Relaxed point defects in Ag2GeTeS2 (Imm2)

Each is one defect in a periodic cell, named by the atoms that it adds and removes. Nearby atoms may have rearranged, and its site needn't be the most stable one. Unless it was free, the lattice is the bulk crystal's, which may come from another functional.

Ga in place of one Ge atom (Ag32GaGe15S32Te16, charge -1), relaxed in r2SCAN:
96
Lattice="8.2689 -12.0284 0 -8.2689 -12.0284 0 8.2689 0 -12.1983" pbc="T T T"
Ag 8.266 -20.22 -12.171
Ag 4.125 -15.866 -12.172
Ag 8.266 -15.877 -12.175
Ag 12.411 -15.864 -12.174
Ag 4.122 -8.188 -12.18
Ag 8.267 -8.175 -12.177
Ag 12.411 -8.193 -12.171
Ag 8.269 -3.831 -12.193
Ge 4.094 -12.028 -11.739
Ge 8.265 -12.028 -11.713
Ge 12.433 -12.028 -11.735
Ga -0.005 -12.028 -11.638
S 8.261 -22.12 -10.552
S 4.128 -13.905 -10.573
S 8.262 -13.913 -10.57
S 12.394 -13.905 -10.571
S 12.398 -10.151 -10.569
S 4.136 -10.148 -10.578
S 8.266 -10.14 -10.574
S 8.268 -1.941 -10.558
Te 4.132 -18.043 -10.35
Te 4.132 -6.014 -10.353
Te 8.266 -18.028 -10.342
Te 8.268 -6.025 -10.346
Ag 2.05 -9.862 -9.155
Ag 6.218 -2.165 -9.15
Ag 6.217 -21.899 -9.131
Ag 2.042 -14.182 -9.13
Ag 6.188 -14.178 -9.138
Ag 10.335 -14.178 -9.134
Ag 6.196 -9.879 -9.139
Ag 10.336 -9.878 -9.137
Ge 2.064 -18.045 -8.656
Ge 6.198 -18.037 -8.654
Ge 2.066 -6.009 -8.656
Ge 6.201 -6.02 -8.659
S 6.189 -19.92 -7.517
S 2.072 -16.162 -7.519
S 6.198 -16.142 -7.528
S 10.334 -16.144 -7.527
S 2.074 -7.895 -7.525
S 6.199 -7.914 -7.532
S 10.328 -7.912 -7.53
S 6.191 -4.136 -7.524
Te -2.077 -12.032 -7.314
Te 2.075 -12.021 -7.314
Te 6.196 -12.028 -7.295
Te 10.336 -12.027 -7.295
Ag 4.122 -20.2 -6.078
Ag -0.004 -15.881 -6.083
Ag 4.136 -15.884 -6.075
Ag 8.267 -15.876 -6.08
Ag 0.001 -8.177 -6.087
Ag 4.137 -8.171 -6.08
Ag 8.263 -8.179 -6.078
Ag 4.131 -3.859 -6.078
Ge -4.125 -12.03 -5.607
Ge -0.001 -12.028 -5.63
Ge 4.122 -12.027 -5.606
Ge 8.266 -12.027 -5.607
S 4.132 -22.165 -4.481
S 0.001 -13.912 -4.483
S 4.13 -13.919 -4.48
S 8.263 -13.916 -4.473
S -0.003 -10.144 -4.484
S 4.132 -10.134 -4.48
S 8.263 -10.139 -4.472
S 4.132 -1.895 -4.481
Te -0.003 -18.039 -4.252
Te 0 -6.017 -4.254
Te 4.137 -6.017 -4.251
Te 4.128 -18.043 -4.25
Ag 2.066 -21.92 -3.011
Ag -2.069 -14.181 -3.032
Ag 2.069 -14.176 -3.026
Ag 6.196 -14.159 -3.009
Ag -2.07 -9.878 -3.03
Ag 2.068 -9.88 -3.03
Ag 6.196 -9.895 -3.005
Ag 2.065 -2.135 -3.013
Ge -2.068 -18.042 -2.556
Ge 2.062 -18.039 -2.556
Ge -2.069 -6.015 -2.561
Ge 2.068 -6.018 -2.56
S 2.055 -19.929 -1.433
S 6.201 -16.156 -1.436
S -2.074 -16.149 -1.426
S 2.067 -16.147 -1.424
S -2.073 -7.906 -1.428
S 2.07 -7.909 -1.426
S 6.204 -7.901 -1.43
S 2.064 -4.129 -1.436
Te -6.213 -12.027 -1.194
Te -2.066 -12.03 -1.198
Te 2.058 -12.027 -1.197
Te 6.206 -12.029 -1.192

Ga in place of one Ge atom (Ag32GaGe15S32Te16, atomic moments summing to 0.8 μB), relaxed in r2SCAN:
96
Lattice="8.2689 -12.0284 0 -8.2689 -12.0284 0 8.2689 0 -12.1983" pbc="T T T"
Ag 4.116 -15.853 -12.186
Ag 8.259 -15.873 -12.178
Ag 12.402 -15.852 -12.184
Ag 4.119 -8.203 -12.186
Ag 8.259 -8.179 -12.177
Ag 12.403 -8.205 -12.186
Ge 4.099 -12.029 -11.741
Ge 8.262 -12.027 -11.712
Ge 12.426 -12.028 -11.737
Ga -0.002 -12.028 -11.646
S 4.118 -13.913 -10.576
S 8.264 -13.918 -10.569
S 12.407 -13.914 -10.574
S 4.121 -10.144 -10.577
S 8.264 -10.136 -10.57
S 12.407 -10.143 -10.574
S 8.266 -22.115 -10.545
S 8.262 -1.942 -10.547
Te 4.128 -18.043 -10.351
Te 8.262 -18.047 -10.35
Te 4.129 -6.014 -10.351
Te 8.26 -6.006 -10.351
Ag 6.213 -21.865 -9.149
Ag 2.045 -14.219 -9.149
Ag 6.187 -14.189 -9.147
Ag 10.341 -14.187 -9.144
Ag 6.189 -9.868 -9.145
Ag 10.341 -9.87 -9.143
Ag 2.052 -9.838 -9.149
Ag 6.211 -2.188 -9.145
Ge 2.059 -18.054 -8.663
Ge 6.197 -18.03 -8.662
Ge 2.06 -6.001 -8.662
Ge 6.196 -6.026 -8.661
S 6.19 -19.918 -7.519
S 2.068 -16.167 -7.52
S 6.192 -16.136 -7.527
S 10.332 -16.137 -7.525
S 2.067 -7.89 -7.52
S 6.191 -7.92 -7.525
S 10.331 -7.919 -7.525
S 6.188 -4.139 -7.518
Te -2.074 -12.026 -7.311
Te 2.071 -12.029 -7.315
Te 6.197 -12.029 -7.295
Te 10.333 -12.029 -7.291
Ag 4.126 -20.214 -6.086
Ag -0.005 -15.864 -6.096
Ag 4.132 -15.871 -6.083
Ag 8.262 -15.858 -6.086
Ag -0.005 -8.191 -6.096
Ag 4.13 -8.186 -6.082
Ag 8.262 -8.197 -6.085
Ag 4.125 -3.844 -6.082
Ge -4.131 -12.028 -5.608
Ge -0.001 -12.028 -5.631
Ge 4.125 -12.028 -5.609
Ge 8.264 -12.028 -5.603
S 4.132 -22.161 -4.476
S -0.003 -13.917 -4.487
S 4.13 -13.923 -4.478
S 8.265 -13.921 -4.465
S -0.003 -10.139 -4.488
S 4.13 -10.134 -4.477
S 8.264 -10.136 -4.466
S 4.132 -1.895 -4.476
Te -0.007 -18.035 -4.253
Te 4.126 -18.043 -4.252
Te -0.007 -6.02 -4.254
Te 4.126 -6.015 -4.249
Ag 2.069 -21.907 -3.013
Ag -2.066 -14.188 -3.038
Ag 2.064 -14.188 -3.037
Ag 6.194 -14.177 -3.013
Ag -2.066 -9.868 -3.039
Ag 2.064 -9.868 -3.037
Ag 6.195 -9.878 -3.012
Ag 2.069 -2.151 -3.013
Ge -2.074 -18.035 -2.56
Ge 2.059 -18.036 -2.559
Ge -2.075 -6.022 -2.562
Ge 2.058 -6.021 -2.558
S 2.053 -19.928 -1.426
S 6.196 -16.158 -1.429
S -2.08 -16.142 -1.424
S 2.06 -16.142 -1.424
S -2.078 -7.914 -1.426
S 2.06 -7.914 -1.423
S 6.2 -7.898 -1.426
S 2.049 -4.129 -1.425
Te -6.213 -12.028 -1.186
Te -2.07 -12.027 -1.192
Te 2.059 -12.028 -1.194
Te 6.208 -12.027 -1.185
Ag -0.008 -20.265 -0.002
Ag -0.015 -3.789 -0.007

Pd in place of one Ag atom (Ag15Ge8PdS16Te8, charge +1), relaxed in r2SCAN:
48
Lattice="8.2689 0 -6.0992 -8.2689 0 -6.0992 0 12.0284 0" pbc="T T T"
Ag -0.03 8.115 -12.086
Ge 0.032 12.012 -11.721
S 0.051 1.98 -10.656
S -0.002 10.137 -10.559
Te -0.046 5.891 -10.364
Ag -1.987 2.233 -9.143
Ag 2.058 2.203 -9.125
Ag -2.076 9.885 -9.114
Ag 2.085 9.893 -9.134
Ge 2.041 6.03 -8.666
Ge -2.095 6.035 -8.648
S -2.137 4.13 -7.492
S 2.106 4.133 -7.5
S -6.243 7.898 -7.489
S -2.083 7.925 -7.518
S 2.066 7.927 -7.544
S 6.195 7.933 -7.5
Te -6.173 0.023 -7.316
Te -2.043 0.025 -7.321
Te 2.089 0.014 -7.31
Te 6.22 0.025 -7.305
Ag -4.261 3.78 -6.152
Ag -0.009 3.828 -6.113
Ag 4.229 3.827 -6.142
Ag -4.157 8.141 -6.062
Ag 0.002 8.172 -6.09
Ag 4.11 8.135 -6.046
Ge -4.109 12.018 -5.608
Ge 0.021 12.01 -5.611
Ge 4.155 12.014 -5.6
S -4.136 1.904 -4.463
S 0.018 1.89 -4.483
S 4.195 1.909 -4.476
S -4.115 10.123 -4.485
S 0.005 10.123 -4.475
S 4.124 10.121 -4.465
Te -4.139 5.967 -4.253
Te -0.017 6.016 -4.284
Te 4.076 5.964 -4.218
Ag -2.051 2.228 -3.054
Ag 2.106 2.219 -3.08
Ag -2.055 9.892 -3.007
Ag 2.065 9.864 -2.993
Ge -2.056 6.075 -2.579
Ge 1.982 6.017 -2.537
S -1.918 4.14 -1.425
S 1.853 4.064 -1.388
Pd -0.074 3.73 -0.054

Pd in place of one Ag atom (Ag15Ge8PdS16Te8, atomic moments summing to 0.8 μB), relaxed in r2SCAN:
48
Lattice="8.2689 0 -6.0992 -8.2689 0 -6.0992 0 12.0284 0" pbc="T T T"
Ag -0.028 8.107 -12.094
Ge 0.015 12.025 -11.712
S 0.031 1.957 -10.647
S 0.001 10.13 -10.572
Te -0.026 5.896 -10.383
Ag -1.999 2.202 -9.139
Ag 2.047 2.183 -9.121
Ag -2.071 9.889 -9.12
Ag 2.082 9.892 -9.133
Ge -2.075 6.024 -8.652
Ge 2.038 6.017 -8.663
S -2.124 4.127 -7.502
S 2.096 4.128 -7.504
S 6.334 4.12 -7.51
S -6.236 7.908 -7.508
S -2.082 7.923 -7.527
S 2.065 7.922 -7.545
S 6.198 7.924 -7.519
Te -6.187 0.008 -7.309
Te -2.053 0.022 -7.316
Te 2.082 0.011 -7.31
Te 6.212 0.018 -7.305
Ag -4.247 3.822 -6.135
Ag 4.217 3.845 -6.125
Pd 8.233 3.804 -6.099
Ag -0.012 3.852 -6.106
Ag -4.157 8.139 -6.062
Ag 4.12 8.137 -6.056
Ag -0.001 8.168 -6.088
Ge -4.122 0.001 -5.613
Ge 0.012 0 -5.613
Ge 4.149 -0.001 -5.607
S -4.138 1.899 -4.476
S 0.014 1.895 -4.484
S 4.173 1.902 -4.477
S -4.118 10.13 -4.492
S 0.005 10.133 -4.486
S 4.127 10.128 -4.482
Te -4.148 5.975 -4.253
Te -0.014 6.018 -4.278
Te 4.102 5.976 -4.235
Ag -2.063 2.194 -3.043
Ag 2.099 2.184 -3.048
Ag -2.056 9.894 -3.01
Ag 2.067 9.872 -3.004
Ge -2.063 6.032 -2.555
Ge 2.017 6.01 -2.536
S 1.893 4.089 -1.398

Pd in place of one Ag atom (Ag31Ge16PdS32Te16, charge -1), relaxed in r2SCAN:
96
Lattice="8.2689 -12.0284 0 -8.2689 -12.0284 0 8.2689 0 -12.1983" pbc="T T T"
Pd 8.276 -20.1 -12.19
Ag 4.142 -15.906 -12.172
Ag 12.402 -15.895 -12.175
Ag 8.264 -8.158 -12.184
Ag 8.27 -3.853 -12.17
Ag 8.268 -15.93 -12.139
Ge -0.002 -11.999 -11.681
Ge 4.127 -12.029 -11.722
Ge 8.269 -12.026 -11.71
Ge 12.409 -12.026 -11.719
S 8.259 -22.047 -10.708
S 4.128 -13.922 -10.588
S 8.268 -13.92 -10.581
S 12.406 -13.918 -10.584
S 4.129 -10.138 -10.587
S 8.269 -10.129 -10.581
S 12.412 -10.131 -10.59
S 8.27 -1.888 -10.569
Te 8.273 -18.179 -10.449
Te 4.14 -18.069 -10.356
Te 4.131 -6.027 -10.351
Te 8.269 -6.011 -10.344
Ag 6.259 -21.865 -9.186
Ag 2.004 -9.823 -9.217
Ag 2.069 -14.172 -9.117
Ag 6.198 -14.187 -9.144
Ag 10.337 -14.186 -9.139
Ag 6.195 -9.865 -9.139
Ag 10.346 -9.861 -9.143
Ag 6.203 -2.154 -9.125
Ge 2.08 -18.04 -8.669
Ge 6.245 -18.033 -8.692
Ge 2.025 -6.002 -8.688
Ge 6.191 -6.013 -8.666
S 6.198 -19.926 -7.541
S 2.075 -16.149 -7.529
S 6.203 -16.141 -7.54
S 10.334 -16.14 -7.533
S 2.072 -7.902 -7.549
S 6.2 -7.904 -7.528
S 10.335 -7.903 -7.529
S 6.197 -4.123 -7.525
Te -2.068 -11.995 -7.317
Te 2.069 -11.977 -7.324
Te 6.197 -12.023 -7.301
Te 10.338 -12.02 -7.301
Ag 4.144 -20.183 -6.084
Ag 0.006 -15.908 -6.075
Ag 4.15 -15.893 -6.078
Ag 8.266 -15.873 -6.09
Ag 0.005 -8.17 -6.11
Ag 4.12 -8.157 -6.083
Ag 8.269 -8.153 -6.068
Ag 4.124 -3.864 -6.075
Ge -4.131 -12.015 -5.613
Ge 0.002 -12.02 -5.633
Ge 4.129 -12.014 -5.612
Ge 8.267 -12.013 -5.611
S 4.122 -22.153 -4.476
S -0.001 -13.915 -4.5
S 4.127 -13.913 -4.486
S 8.27 -13.909 -4.481
S -0.002 -10.131 -4.49
S 4.149 -10.124 -4.474
S 8.262 -10.126 -4.471
S 4.138 -1.883 -4.484
Te -0.001 -6.017 -4.259
Te 0.003 -18.045 -4.221
Te 4.14 -18.041 -4.247
Te 4.129 -6.014 -4.245
Ag 2.062 -21.846 -3.014
Ag -2.06 -14.198 -3.041
Ag 2.059 -14.199 -3.04
Ag 6.198 -14.182 -3.037
Ag -2.068 -9.867 -3.04
Ag 2.069 -9.866 -3.043
Ag 6.203 -9.826 -2.992
Ag 2.072 -2.148 -3.027
Ge -2.065 -6.012 -2.566
Ge 2.063 -6.01 -2.567
Ge -2.068 -18.07 -2.526
Ge 2.072 -18.068 -2.524
S 1.981 -19.941 -1.365
S -2.063 -16.149 -1.429
S 2.063 -16.149 -1.425
S 6.205 -16.148 -1.432
S -2.076 -7.905 -1.43
S 2.066 -7.904 -1.432
S 6.292 -7.908 -1.36
S 2.066 -4.12 -1.429
Te -6.214 -12.014 -1.201
Te -2.064 -12.029 -1.203
Te 2.063 -12.029 -1.205
Te 6.211 -12.026 -1.198
Ag -4.174 -8.18 -0.015
Ag 4.167 -8.19 -0.036

One Te vacancy (Ag24Ge12S24Te11), relaxed in HSE06+D3(BJ):
71
Lattice="0 0 12.0885 12.1734 0 12.0885 0 11.8547 -6.0442" pbc="T T T"
S 0 10.062 -4.384
S 2.117 7.772 -1.401
Ag 0 3.613 -0.279
Ag 0 8.242 -0.279
Ag 4.155 8.01 0.117
Ge 0 0.049 0.494
Ge 0 11.806 0.494
S 0 1.96 1.565
S 0 9.894 1.565
S 4.029 10.015 1.623
Te 3.923 5.927 1.895
Ag 6.087 9.765 3.03
Ag 1.995 2.156 3.079
Ag 1.995 9.699 3.079
Ge 1.621 5.927 3.424
Ge 6.087 5.927 3.443
S 1.983 4.102 4.625
S 6.087 4.06 4.581
S 1.983 7.752 4.625
S 6.087 7.795 4.581
Te 2.021 0.005 4.863
Te 2.021 11.849 4.863
Te 10.152 11.849 4.863
Ag 4.05 3.841 5.993
Ag 4.05 8.014 5.993
Ag 8.123 8.014 5.993
Ag 0 3.722 6.101
Ag 0 8.133 6.101
Ge 4.051 0.012 6.523
Ge 4.051 11.843 6.523
Ge 8.122 11.843 6.523
S 4.052 1.908 7.602
S 8.122 1.908 7.602
S 4.052 9.947 7.602
S 8.122 9.947 7.602
S 0 1.792 7.704
Te 0 5.927 7.879
Te 4.056 5.927 7.85
Te 8.117 5.927 7.85
Ag 2.066 2.126 9.114
Ag 6.087 2.106 9.052
Ag 10.108 2.126 9.114
Ag 2.066 9.729 9.114
Ag 6.087 9.749 9.052
Ag 10.108 9.729 9.114
Ge 2.038 5.927 9.528
Ge 6.087 5.927 9.525
Ge 10.136 5.927 9.528
S 6.087 4.053 10.636
S 6.087 7.802 10.636
S 2.117 4.083 10.687
S 10.057 4.083 10.687
S 10.057 7.772 10.687
Te 6.087 0.019 10.908
Te 6.087 11.835 10.908
Ag 4.155 3.845 12.206
Ag 8.018 3.845 12.206
Ag 8.018 8.01 12.206
S 4.029 1.84 13.712
S 8.144 1.84 13.712
S 8.144 10.015 13.712
Te 8.25 5.927 13.984
Ag 6.087 2.09 15.119
Ag 10.178 2.156 15.167
Ag 10.178 9.699 15.167
Ge 10.552 5.927 15.513
S 10.19 4.102 16.713
S 10.19 7.752 16.713
Te 10.152 0.005 16.952
Ag 8.123 3.841 18.082
Ge 8.122 0.012 18.611

One Ge vacancy (Ag24Ge11S24Te12), relaxed in r2SCAN+rVV10:
71
Lattice="0 0 12.1302 12.3397 0 0 -12.3397 11.9381 -18.1954" pbc="T T T"
Ge -4.266 11.865 -17.784
Te -2.108 11.681 -13.382
Ag -8.159 8.315 -12.493
Ag -0.363 8.178 -12.03
Ag -3.722 7.995 -11.949
Ge -4.165 11.886 -11.682
Ge -0.145 11.936 -11.616
S -4.333 10.009 -10.561
S -8.203 10.077 -10.636
S -0.194 10.095 -10.408
Ag 2.024 9.575 -9.519
Ag -2.366 9.707 -9.031
Ag -6.31 9.919 -8.933
Ge -2.039 5.837 -8.629
Ge -6.14 6.05 -8.609
Ge 2.088 6.107 -8.591
S -2.136 7.715 -7.477
S 2.002 8.042 -7.523
S -6.052 7.902 -7.434
Te -2.261 11.787 -7.213
Ag -8.214 8.36 -6.245
Ag -0.13 8.169 -6.058
Ag 4.111 3.962 -5.789
Ag -4.074 7.99 -5.773
S 0.49 10.074 -4.488
S -4.223 10.067 -4.351
S -8.16 10.042 -4.336
Te -4.093 5.683 -4.23
Te 0.051 6.004 -4.246
Te 4.142 6.228 -4.183
Ag -1.839 9.712 -3.763
Ag 1.904 2.421 -3.551
Ag 6.339 2.106 -2.98
Ag 9.921 2.124 -2.657
Ag -6.201 9.749 -2.737
Ge -2.029 5.992 -2.587
Ag -9.974 9.676 -2.636
Ge -6.133 5.935 -2.522
Ge 2.091 5.933 -2.521
S -2.067 8.019 -1.717
S 2.177 3.955 -1.543
S 6.016 4.056 -1.396
S -1.905 4.207 -1.306
S -5.941 7.736 -1.281
S 1.916 7.682 -1.191
Ag 8.213 3.599 -0.357
Ag 0.252 3.833 0.058
Te 0.914 0.023 0.173
Ag 4.019 3.902 0.272
Ge 3.831 0.059 0.739
S 8.272 1.865 1.495
S 0.205 1.823 1.57
Te -4.09 5.762 1.821
Te 0.031 5.986 1.836
Te 4.133 6.205 1.843
S 4.168 1.936 1.856
Ag 10.323 1.859 2.97
Ag 6.418 2.328 3.05
Ag 2.09 2.41 3.163
S -1.904 3.894 4.539
S 6.07 4.188 4.695
Te 6.124 0.131 4.831
S 2.086 4.292 4.781
Te 1.951 0.108 4.912
Ag 8.269 3.615 5.7
Ag 0.015 3.763 6.208
Ge 4.068 0.079 6.515
S 8.238 1.887 7.561
S -0.308 1.832 7.787
S 4.149 1.882 7.769
Te 5.832 0.074 11.066

Sb in place of one Te atom (Ag16Ge8S16SbTe7, charge +1), loosely relaxed in r2SCAN+rVV10:
48
Lattice="8.2264 0 -6.0651 -8.2264 0 -6.0651 0 11.9381 0" pbc="T T T"
Ge 0.001 0.097 -11.643
S -0.051 1.997 -10.509
S 0.051 10.141 -10.509
Sb -0.073 6.328 -10.211
Ag 2.058 2.106 -9.17
Ag -2.08 9.813 -9.172
Ag -2.094 1.938 -9.009
Ag 2.01 9.705 -8.926
Ge -2.158 5.497 -8.835
Ge 2.054 5.904 -8.602
S -1.354 7.564 -8.237
S -6.036 7.98 -7.617
S 1.975 3.991 -7.523
S -2.083 3.886 -7.396
S -6.218 4.189 -7.409
S 6.059 4.205 -7.396
S 2.286 7.752 -7.398
S 6.244 7.941 -7.449
Te 2.033 0.027 -7.265
Te -6.162 0.076 -7.253
Te 6.162 0.026 -7.248
Te -2.084 11.782 -7.234
Ag 0.125 8.073 -6.161
Ag 3.97 3.705 -6.073
Ag -8.049 8.245 -6.131
Ag -4.176 3.769 -6.04
Ag 0.025 3.79 -5.958
Ag 4.317 8.119 -5.868
Ge 4.089 0.013 -5.568
Ag -4.709 8.167 -5.596
Ge -0.016 11.926 -5.569
Ge -4.125 0.006 -5.529
S -0.056 9.971 -4.544
S -0.048 1.843 -4.383
S -4.055 1.9 -4.415
S 4.088 1.878 -4.402
S 4.049 10.087 -4.397
Te 3.979 5.854 -4.302
Te -0.054 5.995 -4.251
S -4.126 10.134 -4.287
Te -4.087 5.899 -4.231
Ag 1.922 9.97 -3.066
Ag 2.019 2.234 -2.973
Ag -1.989 9.841 -2.993
Ag -2.056 2.232 -2.881
Ge 1.996 6.024 -2.557
Ge -2.066 6.062 -2.513
Ag -0.082 3.734 -0.151

Sb in place of one Te atom (Ag32Ge16S32SbTe15, charge -1), relaxed in r2SCAN+rVV10:
96
Lattice="8.2264 -11.9381 0 -8.2264 -11.9381 0 8.2264 0 -12.1302" pbc="T T T"
Ag 4.123 -15.788 -12.084
Ag 12.318 -15.786 -12.089
Ag 4.095 -8.095 -12.089
Ag 8.223 -8.098 -12.117
Ag 12.355 -8.094 -12.088
Ag 8.22 -3.848 -12.116
Ag 8.232 -20.011 -12.026
Ag 8.216 -15.804 -12.031
Ge -0.001 -11.971 -11.619
Ge 4.112 -11.939 -11.629
Ge 8.222 -11.909 -11.617
Ge 12.34 -11.939 -11.628
S 8.229 -22.019 -10.503
S 4.125 -13.827 -10.497
S 8.227 -13.8 -10.502
S 12.327 -13.829 -10.497
S 4.101 -10.051 -10.497
S 12.354 -10.051 -10.497
S 8.225 -10.015 -10.495
S 8.226 -1.928 -10.497
Sb 8.228 -17.904 -10.373
Te 4.133 -17.911 -10.257
Te 4.099 -5.972 -10.259
Te 8.226 -5.972 -10.277
Ag 6.194 -21.676 -9.067
Ag 2.067 -14.097 -9.074
Ag 6.191 -14.139 -9.068
Ag 10.264 -14.139 -9.066
Ag 6.161 -9.786 -9.071
Ag 10.296 -9.784 -9.076
Ag 2.04 -9.742 -9.064
Ag 6.161 -2.157 -9.074
Ge 2.07 -17.909 -8.609
Ge 6.276 -17.909 -8.633
Ge 1.954 -5.969 -8.633
Ge 6.159 -5.97 -8.606
S 2.05 -16.025 -7.461
S 6.174 -7.855 -7.46
S 10.274 -7.855 -7.462
S 6.177 -4.086 -7.46
S 6.135 -19.778 -7.437
S 6.138 -16.039 -7.439
S 10.316 -16.038 -7.437
S 2.087 -7.84 -7.439
Te 6.17 -11.95 -7.268
Te -2.055 -11.93 -7.269
Te 2.059 -11.932 -7.268
Te 10.283 -11.948 -7.269
Ag 8.228 -15.763 -6.092
Ag -0.002 -8.117 -6.091
Ag 4.089 -20.048 -6.022
Ag 0.002 -15.771 -6.029
Ag 4.094 -15.768 -6.022
Ag 4.131 -8.108 -6.022
Ag 8.225 -8.108 -6.029
Ag 4.136 -3.837 -6.02
Ge -4.113 -11.941 -5.578
Ge 0.001 -11.935 -5.578
Ge 4.113 -11.94 -5.576
Ge 8.227 -11.945 -5.577
S 4.113 -22 -4.433
S 0.004 -13.821 -4.439
S 4.112 -13.819 -4.431
S 8.228 -13.834 -4.448
S 4.113 -10.06 -4.432
S 8.226 -10.059 -4.438
S 0 -10.046 -4.448
S 4.114 -1.882 -4.433
Te -0.005 -17.908 -4.214
Te 4.101 -17.909 -4.21
Te -0.002 -5.971 -4.23
Te 4.117 -5.972 -4.209
Ag 2.058 -21.729 -3.014
Ag -2.051 -14.09 -3.019
Ag 2.057 -14.089 -3.009
Ag 6.176 -14.094 -3.013
Ag -2.052 -9.787 -3.013
Ag 2.053 -9.788 -3.011
Ag 6.173 -9.789 -3.013
Ag 2.055 -2.155 -3.012
Ge -2.058 -17.909 -2.517
Ge 2.047 -17.909 -2.518
Ge -2.059 -5.971 -2.535
Ge 2.05 -5.971 -2.532
S 2.043 -19.807 -1.405
S -2.052 -16.009 -1.404
S 2.037 -16.012 -1.401
S 6.152 -16.022 -1.401
S -2.071 -7.858 -1.401
S 2.065 -7.859 -1.399
S 6.183 -7.868 -1.4
S 2.062 -4.083 -1.399
Te 6.172 -11.95 -1.192
Te -6.172 -11.949 -1.19
Te -2.055 -11.931 -1.192
Te 2.051 -11.93 -1.186

Sb in place of one Te atom (Ag32Ge16S32SbTe15, atomic moments summing to 0.6 μB), relaxed in r2SCAN+rVV10:
96
Lattice="8.2264 -11.9381 0 -8.2264 -11.9381 0 8.2264 0 -12.1302" pbc="T T T"
Ag 4.106 -15.774 -12.111
Ag 12.352 -15.774 -12.106
Ag 4.124 -8.102 -12.108
Ag 8.226 -8.122 -12.105
Ag 12.33 -8.104 -12.107
Ag 8.227 -3.818 -12.104
Ge 8.229 -11.954 -11.66
Ge 0.003 -11.924 -11.659
Ge 4.116 -11.939 -11.645
Ge 12.342 -11.939 -11.646
S 8.231 -21.965 -10.512
S 4.113 -13.826 -10.517
S 8.224 -13.85 -10.512
S 12.337 -13.825 -10.516
S 4.117 -10.051 -10.517
S 8.231 -10.074 -10.512
S 12.347 -10.052 -10.516
S 8.227 -1.865 -10.512
Sb 8.229 -17.907 -10.429
Te 4.1 -17.907 -10.294
Te 4.135 -5.97 -10.293
Te 8.231 -5.97 -10.305
Ag 6.169 -21.718 -9.079
Ag 2.058 -14.095 -9.085
Ag 6.157 -14.095 -9.07
Ag 10.29 -14.097 -9.08
Ag 2.073 -9.779 -9.075
Ag 6.175 -9.78 -9.087
Ag 10.293 -9.784 -9.09
Ag 6.167 -2.155 -9.09
Ge 6.233 -17.908 -8.671
Ge 1.997 -5.968 -8.669
Ge 2.063 -17.908 -8.622
Ge 6.172 -5.968 -8.62
S 6.168 -19.78 -7.495
S 2.058 -16.027 -7.478
S 6.171 -16.038 -7.492
S 10.288 -16.034 -7.494
S 6.171 -7.85 -7.478
S 10.282 -7.853 -7.482
S 2.059 -7.839 -7.492
S 6.173 -4.085 -7.481
Te -2.053 -11.943 -7.278
Te 2.061 -11.943 -7.277
Te 6.171 -11.931 -7.275
Te 10.286 -11.934 -7.279
Ag 4.121 -20.053 -6.07
Ag 0.002 -15.756 -6.064
Ag 4.124 -15.758 -6.069
Ag 8.232 -15.765 -6.081
Ag -0.001 -8.114 -6.082
Ag 4.106 -8.118 -6.066
Ag 8.228 -8.12 -6.065
Ag 4.108 -3.822 -6.066
Ge -4.111 -11.938 -5.589
Ge 0.001 -11.934 -5.589
Ge 4.114 -11.939 -5.584
Ge 8.229 -11.942 -5.589
S 4.118 -21.989 -4.457
S 0.001 -13.822 -4.454
S 4.119 -13.826 -4.451
S 8.228 -13.83 -4.462
S 8.23 -10.055 -4.454
S 0.002 -10.047 -4.462
S 4.113 -1.886 -4.454
S 4.113 -10.053 -4.45
Te 0.007 -17.908 -4.25
Te 4.126 -17.907 -4.25
Te 0.006 -5.97 -4.251
Te 4.113 -5.97 -4.247
Ag 2.064 -21.731 -3.03
Ag -2.055 -14.084 -3.028
Ag 2.06 -14.082 -3.03
Ag 6.179 -14.091 -3.027
Ag -2.049 -9.783 -3.031
Ag 2.054 -9.786 -3.027
Ag 6.175 -9.794 -3.028
Ag 2.055 -2.155 -3.03
Ge -2.056 -17.908 -2.567
Ge 2.068 -17.907 -2.569
Ge -2.045 -5.968 -2.552
Ge 2.05 -5.97 -2.549
S 2.071 -19.788 -1.421
S -2.065 -16.027 -1.419
S 2.074 -16.025 -1.421
S 6.176 -16.023 -1.417
S -2.05 -7.853 -1.418
S 2.051 -7.855 -1.416
S 6.158 -7.851 -1.419
S 2.051 -4.085 -1.416
Te -6.164 -11.94 -1.213
Te -2.055 -11.936 -1.214
Te 2.063 -11.938 -1.212
Te 6.172 -11.939 -1.212
Ag 0.001 -20.058 -0.005
Ag 0.008 -15.757 -0.005
